Relaxed structures from a DFT study of the etch step (*O)3Si(NH2) + HF(g) → (*O)2SiF(NH2) + *OH (HF breaking the Si-O back bond) on α-cristobalite SiO2(101) with 4.9 single silanols per nm²

They can include metastable forms, forms that only their symmetry keeps from distorting, and reference structures, such as a clean host or a free molecule. Many lattices were held, and may come from another functional. Learned potentials proposed many of the starting structures, and made any amorphous part.

A slab (1 F, 18 H, 1 N, 63 O and 32 Si atoms), relaxed in r2SCAN+rVV10 with the first 40 atoms held:
115
Lattice="12.8567 0 0 -2.0524 12.6918 0 0 0 22.5" pbc="T T F"
H 7.08 2.814 6
H 3.353 5.987 6
H -0.375 9.16 6
H 8.755 12.333 6
H 1.73 0.184 6.474
H 10.859 3.357 6.474
H 7.132 6.53 6.474
H 3.405 9.703 6.474
O 5.86 1.102 7.332
O 2.133 4.275 7.332
O 11.262 7.448 7.332
O 7.535 10.621 7.332
Si 6.589 2.542 7.355
Si 2.862 5.715 7.355
Si -0.866 8.888 7.355
Si 8.264 12.061 7.355
Si 2.254 0.295 7.843
O 9.267 0.518 7.774
Si 11.383 3.467 7.843
O 5.539 3.691 7.774
Si 7.656 6.64 7.843
O 1.812 6.864 7.774
Si 3.929 9.813 7.843
O 10.941 10.037 7.774
O 0 2.816 7.898
O 9.129 5.989 7.898
O 5.402 9.162 7.898
O 1.675 12.335 7.898
Si 5.232 0.017 8.345
O 2.383 1.84 8.29
Si 1.505 3.19 8.345
O 11.512 5.013 8.29
Si 10.634 6.363 8.345
O 7.785 8.186 8.29
Si 6.907 9.536 8.345
O 4.058 11.358 8.29
O 7.806 2.577 8.414
O 4.078 5.75 8.414
O 0.351 8.923 8.414
O 9.481 12.096 8.414
Si 9.104 1.72 8.851
O 10.409 2.673 8.868
Si 5.378 4.891 8.854
O 6.68 5.848 8.865
Si 1.651 8.065 8.854
O 2.954 9.021 8.865
Si 10.782 11.238 8.856
O -0.774 12.196 8.865
O 5.252 0.68 9.81
O 1.521 3.83 9.825
O 10.656 7.006 9.822
O 6.913 10.183 9.824
O 8.906 1.149 10.356
O 5.186 4.314 10.352
O 1.461 7.49 10.352
O 10.605 10.665 10.358
O 0.036 2.196 11.247
O 9.176 5.365 11.238
O 1.757 11.709 11.23
Si 4.578 0.442 11.25
Si 0.84 3.604 11.265
Si 9.974 6.777 11.261
O 5.461 8.534 11.261
Si 6.252 9.947 11.274
O 3.55 1.643 11.577
O -0.165 4.826 11.587
O 8.965 7.996 11.581
O 5.239 11.162 11.616
Si 9.383 1.386 11.882
Si 5.648 4.532 11.892
Si 1.928 7.717 11.889
Si 11.071 10.891 11.897
O 3.396 7.102 12.149
O 10.841 0.764 12.156
O 7.122 3.928 12.15
O 2.054 9.285 12.244
O -0.308 10.309 12.169
O 9.497 2.948 12.267
O 5.768 6.1 12.254
O -1.691 12.462 12.256
O 5.758 0.495 12.356
Si 12.392 1.148 12.387
O 1.997 3.619 12.397
Si 8.663 4.33 12.384
O 11.129 6.798 12.393
Si 4.943 7.481 12.391
O 7.425 9.982 12.387
Si 1.247 10.677 12.385
Si 3.319 2.75 12.742
Si -0.401 5.94 12.744
Si 8.741 9.108 12.741
O 4.59 3.747 12.835
O 0.866 6.942 12.835
O 10.016 10.099 12.837
Si 4.985 12.277 12.761
O 8.316 0.622 12.86
O 8.899 5.019 13.84
O 1.531 11.363 13.833
O -0.236 1.825 13.851
O 5.172 8.146 13.859
O 2.965 2.009 14.147
H 2.47 11.341 14.109
H 0.669 1.777 14.192
H 9.797 4.954 14.195
O -0.754 5.213 14.157
H 6.081 8.127 14.19
O 8.383 8.376 14.151
N 4.616 11.498 14.229
H 3.351 1.14 14.309
H -0.343 4.362 14.346
H 8.766 7.507 14.317
H 4.919 10.534 14.334
H 8.185 1.258 14.48
H 4.771 12.014 15.088
F 7.86 1.422 15.346

A slab (1 F, 18 H, 1 N, 63 O and 32 Si atoms), relaxed in r2SCAN+rVV10 with the first 40 atoms held:
115
Lattice="12.8567 0 0 -2.0524 12.6918 0 0 0 22.5" pbc="T T F"
H 7.08 2.814 6
H 3.353 5.987 6
H -0.375 9.16 6
H 8.755 12.333 6
H 1.73 0.184 6.474
H 10.859 3.357 6.474
H 7.132 6.53 6.474
H 3.405 9.703 6.474
O 5.86 1.102 7.332
O 2.133 4.275 7.332
O 11.262 7.448 7.332
O 7.535 10.621 7.332
Si 6.589 2.542 7.355
Si 2.862 5.715 7.355
Si -0.866 8.888 7.355
Si 8.264 12.061 7.355
Si 2.254 0.295 7.843
O 9.267 0.518 7.774
Si 11.383 3.467 7.843
O 5.539 3.691 7.774
Si 7.656 6.64 7.843
O 1.812 6.864 7.774
Si 3.929 9.813 7.843
O 10.941 10.037 7.774
O 0 2.816 7.898
O 9.129 5.989 7.898
O 5.402 9.162 7.898
O 1.675 12.335 7.898
Si 5.232 0.017 8.345
O 2.383 1.84 8.29
Si 1.505 3.19 8.345
O 11.512 5.013 8.29
Si 10.634 6.363 8.345
O 7.785 8.186 8.29
Si 6.907 9.536 8.345
O 4.058 11.358 8.29
O 7.806 2.577 8.414
O 4.078 5.75 8.414
O 0.351 8.923 8.414
O 9.481 12.096 8.414
O 10.41 2.671 8.848
Si 9.108 1.717 8.853
Si 5.375 4.888 8.854
O 6.676 5.846 8.863
Si 1.65 8.064 8.854
O 2.955 9.019 8.87
Si 10.771 11.24 8.851
O -0.771 12.181 8.866
O 1.587 3.884 9.795
O 10.717 7.048 9.801
O 6.855 10.153 9.847
O 5.281 0.569 9.87
O 5.17 4.272 10.336
O 10.465 10.72 10.349
O 8.979 1.154 10.364
O 1.462 7.485 10.355
O 1.633 11.581 11.147
O 0.23 2.174 11.193
Si 0.967 3.612 11.248
O 8.977 5.666 11.178
Si 10 6.906 11.228
Si 4.552 0.257 11.274
O 5.588 8.334 11.266
Si 6.235 9.819 11.296
O 9.146 8.231 11.54
O 3.577 1.5 11.599
O -0.089 4.777 11.596
O 9.8 3.285 11.729
O 5.093 10.884 11.734
Si 9.565 1.681 11.788
Si 5.714 4.396 11.859
Si 1.903 7.685 11.9
Si 10.981 10.924 11.866
O 7.232 3.879 11.986
O -0.47 10.145 11.979
O 10.958 0.93 12.131
Si 8.738 4.421 12.188
O 3.393 7.131 12.168
O -1.61 12.472 12.235
O 2.161 3.627 12.343
O 5.725 5.938 12.317
O 1.93 9.253 12.308
Si 1.03 10.606 12.306
Si 12.527 1.193 12.357
O 11.133 6.732 12.372
Si 4.973 7.349 12.408
O 7.38 9.963 12.425
O 5.609 0.086 12.511
Si 3.395 2.646 12.728
Si -0.398 5.879 12.737
O 4.748 3.523 12.825
O 0.864 6.887 12.849
Si 8.755 9.197 12.771
O 9.931 10.295 12.924
O 8.497 1.479 12.965
Si 4.474 11.562 13.059
H 8.551 0.74 13.575
O 8.985 4.905 13.722
O 1.092 11.371 13.739
O -0.062 1.896 13.805
H 3.331 9.653 13.825
O 5.199 7.995 13.882
H 9.899 4.854 14.04
H 0.858 1.864 14.119
O 2.958 1.927 14.127
O -0.765 5.133 14.138
O 8.435 8.361 14.129
F 5.616 12.078 14.051
H 3.159 0.981 14.191
H 6.115 8.048 14.186
N 3.641 10.555 14.165
H 1.956 11.19 14.191
H -0.406 4.245 14.269
H 8.922 7.548 14.303
H 4.177 10.395 15.009

A slab (1 F, 18 H, 1 N, 63 O and 32 Si atoms), relaxed in r2SCAN+rVV10 with the first 40 atoms held:
115
Lattice="12.8567 0 0 -2.0524 12.6918 0 0 0 22.5" pbc="T T F"
H 7.08 2.814 6
H 3.353 5.987 6
H -0.375 9.16 6
H 8.755 12.333 6
H 1.73 0.184 6.474
H 10.859 3.357 6.474
H 7.132 6.53 6.474
H 3.405 9.703 6.474
O 5.86 1.102 7.332
O 2.133 4.275 7.332
O 11.262 7.448 7.332
O 7.535 10.621 7.332
Si 6.589 2.542 7.355
Si 2.862 5.715 7.355
Si -0.866 8.888 7.355
Si 8.264 12.061 7.355
Si 2.254 0.295 7.843
O 9.267 0.518 7.774
Si 11.383 3.467 7.843
O 5.539 3.691 7.774
Si 7.656 6.64 7.843
O 1.812 6.864 7.774
Si 3.929 9.813 7.843
O 10.941 10.037 7.774
O 0 2.816 7.898
O 9.129 5.989 7.898
O 5.402 9.162 7.898
O 1.675 12.335 7.898
Si 5.232 0.017 8.345
O 2.383 1.84 8.29
Si 1.505 3.19 8.345
O 11.512 5.013 8.29
Si 10.634 6.363 8.345
O 7.785 8.186 8.29
Si 6.907 9.536 8.345
O 4.058 11.358 8.29
O 7.806 2.577 8.414
O 4.078 5.75 8.414
O 0.351 8.923 8.414
O 9.481 12.096 8.414
Si 9.109 1.722 8.849
Si 10.774 11.236 8.849
O 10.41 2.678 8.867
Si 5.379 4.893 8.854
O 6.681 5.849 8.864
Si 1.649 8.064 8.857
O 2.953 9.022 8.865
O -0.773 12.185 8.869
O 5.229 0.623 9.839
O 1.55 3.83 9.825
O 10.677 7.018 9.816
O 6.919 10.187 9.825
O 10.505 10.655 10.33
O 8.942 1.153 10.356
O 5.208 4.317 10.354
O 1.464 7.491 10.357
O 0.175 2.113 11.238
O 9.233 5.329 11.197
O 5.484 8.519 11.244
Si 4.612 0.41 11.313
Si 0.909 3.557 11.277
Si 10.013 6.748 11.253
Si 6.283 9.924 11.279
O 1.797 11.685 11.41
O -0.147 4.733 11.615
O 8.979 7.937 11.598
O 3.62 1.633 11.656
O 5.271 11.129 11.669
Si 11.07 10.805 11.839
Si 9.479 1.379 11.869
Si 5.705 4.536 11.882
Si 1.944 7.682 11.896
O -0.324 10.136 11.906
O 10.941 0.75 12.102
O 7.18 3.921 12.119
O 3.424 7.073 12.113
O 5.824 6.105 12.249
O -1.621 12.361 12.246
O 9.579 2.94 12.254
O 2.05 9.237 12.313
O 5.84 0.472 12.373
Si 12.5 1.07 12.367
O 2.062 3.602 12.411
Si 8.725 4.308 12.354
O 11.173 6.75 12.379
Si 4.963 7.466 12.371
O 7.457 9.94 12.39
Si 1.146 10.58 12.417
Si -0.371 5.876 12.745
Si 8.765 9.056 12.75
Si 5.109 12.324 12.741
O 8.444 0.599 12.847
Si 3.394 2.766 12.8
O 4.667 3.765 12.849
O 0.909 6.858 12.832
O 10.048 10.035 12.835
O -0.134 1.734 13.837
O 8.954 5.013 13.808
O 5.16 8.146 13.839
O 1.011 11.112 13.922
H 9.863 4.974 14.143
H 0.76 1.66 14.204
O 3.075 2.099 14.239
O -0.747 5.173 14.167
H 6.067 8.143 14.178
O 8.401 8.332 14.163
H 8.736 7.437 14.298
H 4.648 10.667 14.346
N 4.826 11.672 14.346
H -0.335 4.323 14.362
H 1.644 11.697 14.376
H 3.722 1.485 14.626
H 3.655 12.303 14.84
H 5.591 11.839 14.993
F 4.79 0.05 15.136

A slab (1 F, 18 H, 1 N, 63 O and 32 Si atoms), relaxed in r2SCAN+rVV10 with the first 40 atoms held:
115
Lattice="12.8567 0 0 -2.0524 12.6918 0 0 0 22.5" pbc="T T F"
H 7.08 2.814 6
H 3.353 5.987 6
H -0.375 9.16 6
H 8.755 12.333 6
H 1.73 0.184 6.474
H 10.859 3.357 6.474
H 7.132 6.53 6.474
H 3.405 9.703 6.474
O 5.86 1.102 7.332
O 2.133 4.275 7.332
O 11.262 7.448 7.332
O 7.535 10.621 7.332
Si 6.589 2.542 7.355
Si 2.862 5.715 7.355
Si -0.866 8.888 7.355
Si 8.264 12.061 7.355
Si 2.254 0.295 7.843
O 9.267 0.518 7.774
Si 11.383 3.467 7.843
O 5.539 3.691 7.774
Si 7.656 6.64 7.843
O 1.812 6.864 7.774
Si 3.929 9.813 7.843
O 10.941 10.037 7.774
O 0 2.816 7.898
O 9.129 5.989 7.898
O 5.402 9.162 7.898
O 1.675 12.335 7.898
Si 5.232 0.017 8.345
O 2.383 1.84 8.29
Si 1.505 3.19 8.345
O 11.512 5.013 8.29
Si 10.634 6.363 8.345
O 7.785 8.186 8.29
Si 6.907 9.536 8.345
O 4.058 11.358 8.29
O 7.806 2.577 8.414
O 4.078 5.75 8.414
O 0.351 8.923 8.414
O 9.481 12.096 8.414
Si 9.109 1.722 8.848
Si 1.648 8.063 8.849
O 10.409 2.679 8.864
Si 5.379 4.892 8.853
O 6.679 5.85 8.865
O 2.953 9.017 8.869
Si 10.778 11.238 8.853
O -0.773 12.19 8.866
O 5.261 0.624 9.84
O 1.543 3.839 9.82
O 10.674 7.02 9.815
O 6.89 10.172 9.83
O 8.942 1.151 10.347
O 1.437 7.463 10.335
O 10.553 10.671 10.35
O 5.197 4.321 10.355
O 0.141 2.132 11.225
O 9.18 5.371 11.195
Si 9.989 6.773 11.248
Si 4.618 0.399 11.302
Si 0.886 3.57 11.263
O 5.455 8.563 11.326
Si 6.254 9.981 11.3
O 1.73 11.701 11.308
O 3.618 1.635 11.61
O -0.162 4.753 11.599
O 8.981 7.985 11.582
O 5.259 11.195 11.662
Si 9.44 1.402 11.869
Si 5.683 4.534 11.887
Si 1.91 7.663 11.868
Si 11.067 10.847 11.877
O -0.323 10.202 12.041
O 10.904 0.774 12.125
O 7.157 3.93 12.134
O 3.386 7.04 12.096
O 9.573 2.976 12.21
O 2.052 9.225 12.24
Si 8.704 4.328 12.347
O 5.794 6.109 12.252
O -1.647 12.407 12.281
O 5.766 0.411 12.436
Si 12.458 1.112 12.373
O 2.047 3.613 12.389
O 11.143 6.756 12.382
Si 4.914 7.451 12.364
O 7.45 9.98 12.385
Si 1.207 10.599 12.374
Si -0.401 5.88 12.739
Si 8.748 9.091 12.745
O 8.379 0.679 12.836
Si 3.372 2.755 12.752
O 4.636 3.762 12.848
O 0.872 6.877 12.828
Si 5.089 12.324 12.837
O 10.034 10.068 12.85
O -0.168 1.815 13.828
O 8.936 5.022 13.805
O 5.02 8.057 13.897
O 1.41 11.209 13.866
H 9.845 4.983 14.141
O 8.376 8.348 14.146
H 0.738 1.769 14.169
O 3.014 2.043 14.173
O -0.759 5.157 14.155
H 5.91 8.288 14.207
H -0.408 4.269 14.296
H 8.696 7.445 14.268
H 3.48 1.227 14.393
N 5.053 11.661 14.379
H 1.86 10.61 14.48
H 3.887 8.85 14.643
H 4.321 11.064 14.733
F 3.227 9.38 15.109
H 5.639 12.036 15.106

A slab (1 F, 18 H, 1 N, 63 O and 32 Si atoms), relaxed in r2SCAN+rVV10 with the first 40 atoms held:
115
Lattice="12.8567 0 0 -2.0524 12.6918 0 0 0 22.5" pbc="T T F"
H 7.08 2.814 6
H 3.353 5.987 6
H -0.375 9.16 6
H 8.755 12.333 6
H 1.73 0.184 6.474
H 10.859 3.357 6.474
H 7.132 6.53 6.474
H 3.405 9.703 6.474
O 5.86 1.102 7.332
O 2.133 4.275 7.332
O 11.262 7.448 7.332
O 7.535 10.621 7.332
Si 6.589 2.542 7.355
Si 2.862 5.715 7.355
Si -0.866 8.888 7.355
Si 8.264 12.061 7.355
Si 2.254 0.295 7.843
O 9.267 0.518 7.774
Si 11.383 3.467 7.843
O 5.539 3.691 7.774
Si 7.656 6.64 7.843
O 1.812 6.864 7.774
Si 3.929 9.813 7.843
O 10.941 10.037 7.774
O 0 2.816 7.898
O 9.129 5.989 7.898
O 5.402 9.162 7.898
O 1.675 12.335 7.898
Si 5.232 0.017 8.345
O 2.383 1.84 8.29
Si 1.505 3.19 8.345
O 11.512 5.013 8.29
Si 10.634 6.363 8.345
O 7.785 8.186 8.29
Si 6.907 9.536 8.345
O 4.058 11.358 8.29
O 7.806 2.577 8.414
O 4.078 5.75 8.414
O 0.351 8.923 8.414
O 9.481 12.096 8.414
Si 9.107 1.72 8.854
O 10.408 2.676 8.865
Si 5.378 4.893 8.852
O 6.68 5.849 8.865
Si 1.651 8.063 8.852
O 2.952 9.022 8.865
Si 10.781 11.237 8.855
O -0.773 12.195 8.865
O 5.226 0.654 9.838
O 1.517 3.853 9.809
O 10.654 7.006 9.823
O 6.925 10.184 9.82
O 5.193 4.311 10.349
O 1.462 7.462 10.339
O 8.924 1.148 10.355
O 10.599 10.664 10.355
O 0.063 2.182 11.219
Si 0.822 3.613 11.238
O 9.171 5.365 11.239
O 5.439 8.536 11.228
Si 4.571 0.447 11.297
Si 9.969 6.777 11.261
Si 6.242 9.941 11.255
O 1.748 11.72 11.315
O -0.21 4.812 11.559
O 8.959 7.996 11.578
O 5.219 11.154 11.576
O 3.584 1.663 11.682
Si 9.398 1.375 11.89
Si 5.662 4.552 11.882
Si 1.926 7.686 11.876
Si 11.065 10.884 11.895
O 3.399 7.079 12.14
O 10.868 0.774 12.154
O 7.124 3.927 12.157
O 5.8 6.123 12.22
O 2.046 9.257 12.212
O -0.325 10.274 12.161
O 9.503 2.943 12.257
O -1.674 12.454 12.253
O 5.782 0.486 12.408
Si 12.42 1.148 12.374
O 1.984 3.667 12.356
Si 8.67 4.32 12.382
O 11.122 6.797 12.396
Si 4.942 7.482 12.365
O 7.399 9.968 12.385
Si 1.227 10.634 12.418
Si -0.415 5.919 12.73
Si 8.726 9.108 12.736
O 8.345 0.585 12.834
Si 3.301 2.837 12.779
O 4.592 3.81 12.841
O 0.866 6.905 12.819
O 9.993 10.109 12.832
Si 5.048 12.243 12.758
O -0.183 1.848 13.824
O 8.909 5.006 13.842
O 5.178 8.15 13.832
H 5.497 1.101 13.883
O 1.473 11.227 13.903
O -0.761 5.175 14.136
O 8.37 8.372 14.146
H 0.722 1.795 14.168
O 2.892 2.225 14.223
H 9.818 4.961 14.174
H 6.091 8.126 14.156
H 2.402 11.252 14.189
N 4.676 11.422 14.198
H -0.376 4.303 14.288
H 8.752 7.5 14.304
H 4.957 10.45 14.276
H 3.602 1.804 14.731
F 5.391 1.338 14.803
H 4.759 11.898 15.087

A slab (1 F, 18 H, 1 N, 63 O and 32 Si atoms), relaxed in r2SCAN+rVV10 with the first 40 atoms held:
115
Lattice="12.8567 0 0 -2.0524 12.6918 0 0 0 22.5" pbc="T T F"
H 7.08 2.814 6
H 3.353 5.987 6
H -0.375 9.16 6
H 8.755 12.333 6
H 1.73 0.184 6.474
H 10.859 3.357 6.474
H 7.132 6.53 6.474
H 3.405 9.703 6.474
O 5.86 1.102 7.332
O 2.133 4.275 7.332
O 11.262 7.448 7.332
O 7.535 10.621 7.332
Si 6.589 2.542 7.355
Si 2.862 5.715 7.355
Si -0.866 8.888 7.355
Si 8.264 12.061 7.355
Si 2.254 0.295 7.843
O 9.267 0.518 7.774
Si 11.383 3.467 7.843
O 5.539 3.691 7.774
Si 7.656 6.64 7.843
O 1.812 6.864 7.774
Si 3.929 9.813 7.843
O 10.941 10.037 7.774
O 0 2.816 7.898
O 9.129 5.989 7.898
O 5.402 9.162 7.898
O 1.675 12.335 7.898
Si 5.232 0.017 8.345
O 2.383 1.84 8.29
Si 1.505 3.19 8.345
O 11.512 5.013 8.29
Si 10.634 6.363 8.345
O 7.785 8.186 8.29
Si 6.907 9.536 8.345
O 4.058 11.358 8.29
O 7.806 2.577 8.414
O 4.078 5.75 8.414
O 0.351 8.923 8.414
O 9.481 12.096 8.414
Si 9.104 1.72 8.851
O 10.408 2.673 8.867
Si 5.378 4.891 8.854
O 6.68 5.848 8.865
Si 1.651 8.065 8.854
O 2.954 9.021 8.865
Si 10.782 11.238 8.855
O -0.774 12.196 8.865
O 5.251 0.68 9.811
O 1.524 3.832 9.823
O 10.656 7.005 9.823
O 6.911 10.182 9.825
O 8.906 1.15 10.356
O 5.187 4.311 10.351
O 1.46 7.487 10.351
O 10.606 10.665 10.358
O 0.043 2.192 11.241
O 9.176 5.364 11.24
O 1.762 11.706 11.234
Si 4.581 0.442 11.252
Si 0.842 3.603 11.263
Si 9.975 6.775 11.263
O 5.463 8.533 11.265
Si 6.254 9.946 11.276
O 3.55 1.64 11.581
O -0.167 4.821 11.586
O 8.968 7.994 11.583
O 5.241 11.16 11.622
Si 9.387 1.385 11.882
Si 5.65 4.529 11.89
Si 1.929 7.711 11.888
Si 11.074 10.889 11.896
O 7.123 3.923 12.147
O 3.398 7.096 12.145
O 10.846 0.765 12.153
O 5.773 6.098 12.25
O 2.056 9.279 12.242
O -0.305 10.307 12.167
O 9.5 2.946 12.268
O -1.687 12.461 12.257
O 5.762 0.498 12.356
Si 12.397 1.147 12.383
O 1.998 3.619 12.395
Si 8.664 4.327 12.384
O 11.131 6.795 12.394
Si 4.944 7.475 12.39
O 7.428 9.98 12.388
Si 1.251 10.671 12.385
Si 3.32 2.751 12.742
Si -0.399 5.935 12.744
Si 8.744 9.107 12.743
O 4.591 3.748 12.834
O 0.868 6.936 12.834
O 10.02 10.098 12.837
Si 4.987 12.279 12.763
O 8.321 0.621 12.862
O -0.23 1.83 13.844
O 8.893 5.015 13.842
O 1.532 11.354 13.835
O 5.168 8.134 13.862
H 2.471 11.333 14.112
H 0.676 1.783 14.185
O 2.965 2.015 14.15
H 9.788 4.946 14.203
O -0.75 5.205 14.156
H 6.077 8.114 14.196
O 8.388 8.378 14.153
N 4.614 11.506 14.233
H 3.354 1.148 14.316
H -0.349 4.347 14.334
H 8.775 7.511 14.323
H 4.932 10.549 14.35
H 8.216 1.235 14.495
H 4.755 12.03 15.09
F 7.908 1.404 15.366

A slab (1 F, 18 H, 1 N, 63 O and 32 Si atoms), relaxed in r2SCAN+rVV10 with the first 40 atoms held:
115
Lattice="12.8567 0 0 -2.0524 12.6918 0 0 0 22.5" pbc="T T F"
H 7.08 2.814 6
H 3.353 5.987 6
H -0.375 9.16 6
H 8.755 12.333 6
H 1.73 0.184 6.474
H 10.859 3.357 6.474
H 7.132 6.53 6.474
H 3.405 9.703 6.474
O 5.86 1.102 7.332
O 2.133 4.275 7.332
O 11.262 7.448 7.332
O 7.535 10.621 7.332
Si 6.589 2.542 7.355
Si 2.862 5.715 7.355
Si -0.866 8.888 7.355
Si 8.264 12.061 7.355
Si 2.254 0.295 7.843
O 9.267 0.518 7.774
Si 11.383 3.467 7.843
O 5.539 3.691 7.774
Si 7.656 6.64 7.843
O 1.812 6.864 7.774
Si 3.929 9.813 7.843
O 10.941 10.037 7.774
O 0 2.816 7.898
O 9.129 5.989 7.898
O 5.402 9.162 7.898
O 1.675 12.335 7.898
Si 5.232 0.017 8.345
O 2.383 1.84 8.29
Si 1.505 3.19 8.345
O 11.512 5.013 8.29
Si 10.634 6.363 8.345
O 7.785 8.186 8.29
Si 6.907 9.536 8.345
O 4.058 11.358 8.29
O 7.806 2.577 8.414
O 4.078 5.75 8.414
O 0.351 8.923 8.414
O 9.481 12.096 8.414
Si 5.382 4.896 8.842
Si 9.103 1.716 8.854
O 10.406 2.669 8.867
O 6.68 5.853 8.861
Si 1.651 8.065 8.852
O 2.953 9.022 8.863
Si 10.781 11.238 8.853
O -0.773 12.194 8.864
O 5.254 0.646 9.834
O 1.522 3.838 9.824
O 10.646 7.036 9.811
O 6.96 10.162 9.823
O 5.225 4.294 10.331
O 1.458 7.478 10.344
O 8.885 1.119 10.355
O 10.589 10.676 10.354
H 5.395 12.054 10.875
Si 9.936 6.907 11.249
Si 4.555 0.548 11.289
O -0.034 2.279 11.253
Si 0.814 3.658 11.258
O 9.041 5.558 11.257
O 5.398 8.651 11.346
Si 6.216 10.041 11.254
O 5.174 11.271 11.395
O 1.738 11.825 11.399
O 3.519 1.78 11.5
O -0.165 4.911 11.544
O 8.991 8.175 11.549
Si 9.367 1.509 11.867
Si 5.666 4.606 11.855
Si 1.918 7.742 11.877
Si 11.052 10.958 11.883
O 9.559 3.106 11.997
O 5.787 6.183 12.135
O -0.338 10.352 12.149
O 10.796 0.842 12.192
O 7.118 3.979 12.214
O 3.376 7.114 12.156
O 2.035 9.32 12.179
O -1.706 12.541 12.188
Si 8.674 4.413 12.341
O 5.702 0.747 12.395
Si 12.357 1.206 12.381
O 1.946 3.651 12.421
O 11.092 6.859 12.383
Si 4.919 7.523 12.409
O 7.37 10.102 12.389
Si 1.215 10.687 12.432
Si 3.323 2.851 12.713
Si -0.429 6.005 12.711
Si 8.701 9.254 12.73
O 4.581 3.874 12.803
O 0.835 7.005 12.835
O 8.274 0.959 12.911
O 9.978 10.242 12.859
Si 6.808 0.733 13.552
O 8.977 4.938 13.849
O -0.238 1.848 13.857
O 5.105 8.038 13.93
O 1.398 11.194 13.961
H 9.911 4.963 14.11
O -0.799 5.245 14.109
O 8.346 8.499 14.128
H 0.642 1.709 14.23
O 3.128 2.127 14.15
H 6 8.263 14.216
H -0.345 4.417 14.303
F 4.761 12.026 14.296
H 8.866 7.731 14.382
H 2.255 11.052 14.372
H 6.297 2.833 14.457
H 3.947 1.841 14.587
N 6.307 1.857 14.731
H 6.707 1.773 15.656

A slab (1 F, 18 H, 1 N, 63 O and 32 Si atoms), relaxed in r2SCAN+rVV10 with the first 40 atoms held:
115
Lattice="12.8567 0 0 -2.0524 12.6918 0 0 0 22.5" pbc="T T F"
H 7.08 2.814 6
H 3.353 5.987 6
H -0.375 9.16 6
H 8.755 12.333 6
H 1.73 0.184 6.474
H 10.859 3.357 6.474
H 7.132 6.53 6.474
H 3.405 9.703 6.474
O 5.86 1.102 7.332
O 2.133 4.275 7.332
O 11.262 7.448 7.332
O 7.535 10.621 7.332
Si 6.589 2.542 7.355
Si 2.862 5.715 7.355
Si -0.866 8.888 7.355
Si 8.264 12.061 7.355
Si 2.254 0.295 7.843
O 9.267 0.518 7.774
Si 11.383 3.467 7.843
O 5.539 3.691 7.774
Si 7.656 6.64 7.843
O 1.812 6.864 7.774
Si 3.929 9.813 7.843
O 10.941 10.037 7.774
O 0 2.816 7.898
O 9.129 5.989 7.898
O 5.402 9.162 7.898
O 1.675 12.335 7.898
Si 5.232 0.017 8.345
O 2.383 1.84 8.29
Si 1.505 3.19 8.345
O 11.512 5.013 8.29
Si 10.634 6.363 8.345
O 7.785 8.186 8.29
Si 6.907 9.536 8.345
O 4.058 11.358 8.29
O 7.806 2.577 8.414
O 4.078 5.75 8.414
O 0.351 8.923 8.414
O 9.481 12.096 8.414
Si 5.383 4.895 8.842
Si 9.101 1.716 8.852
O 10.407 2.668 8.867
O 6.679 5.853 8.862
Si 1.65 8.067 8.861
O 2.955 9.021 8.862
Si 10.777 11.239 8.852
O -0.772 12.189 8.865
O 5.294 0.634 9.834
O 1.532 3.81 9.84
O 10.652 7.034 9.811
O 6.963 10.156 9.825
O 8.871 1.118 10.349
O 5.225 4.287 10.328
O 1.458 7.528 10.372
O 10.535 10.699 10.352
H 5.409 12.036 10.848
O 9.047 5.533 11.236
Si 9.944 6.881 11.247
Si 4.581 0.506 11.274
O -0.023 2.225 11.25
Si 0.835 3.599 11.279
Si 6.229 10.032 11.261
O 5.408 8.644 11.36
O 5.2 11.273 11.403
O 1.748 11.79 11.358
O 3.542 1.741 11.458
O -0.135 4.853 11.582
O 8.995 8.143 11.56
Si 9.36 1.499 11.858
Si 5.665 4.594 11.853
Si 1.907 7.76 11.92
Si 11.038 10.931 11.874
O 9.571 3.094 11.998
O -0.348 10.307 12.034
O 5.77 6.169 12.138
O 10.783 0.805 12.158
O 7.121 3.969 12.208
O 3.371 7.135 12.17
O -1.709 12.504 12.25
Si 8.678 4.4 12.331
O 1.996 9.321 12.313
O 5.699 0.689 12.41
Si 12.338 1.169 12.381
O 11.102 6.813 12.376
Si 4.919 7.52 12.424
O 7.388 10.086 12.391
Si 1.174 10.703 12.424
O 1.955 3.538 12.458
Si 3.365 2.777 12.699
Si -0.421 5.965 12.727
Si 8.706 9.222 12.739
O 4.583 3.844 12.793
O 0.835 6.97 12.849
O 8.267 0.978 12.912
O 9.992 10.199 12.868
Si 6.815 0.691 13.56
O 8.977 4.938 13.835
O 12.542 1.844 13.854
O 5.124 8.015 13.945
O 1.3 11.288 13.927
O 3.301 1.953 14.105
H 9.91 4.961 14.102
O -0.808 5.217 14.127
O 8.345 8.469 14.135
H 1.147 12.23 14.065
H 6.016 8.256 14.227
H 0.525 1.671 14.294
H -0.389 4.367 14.306
F 4.835 12.004 14.317
H 8.831 7.672 14.369
H 4.18 1.872 14.533
H 6.382 2.804 14.481
N 6.285 1.825 14.73
H 6.63 1.691 15.672
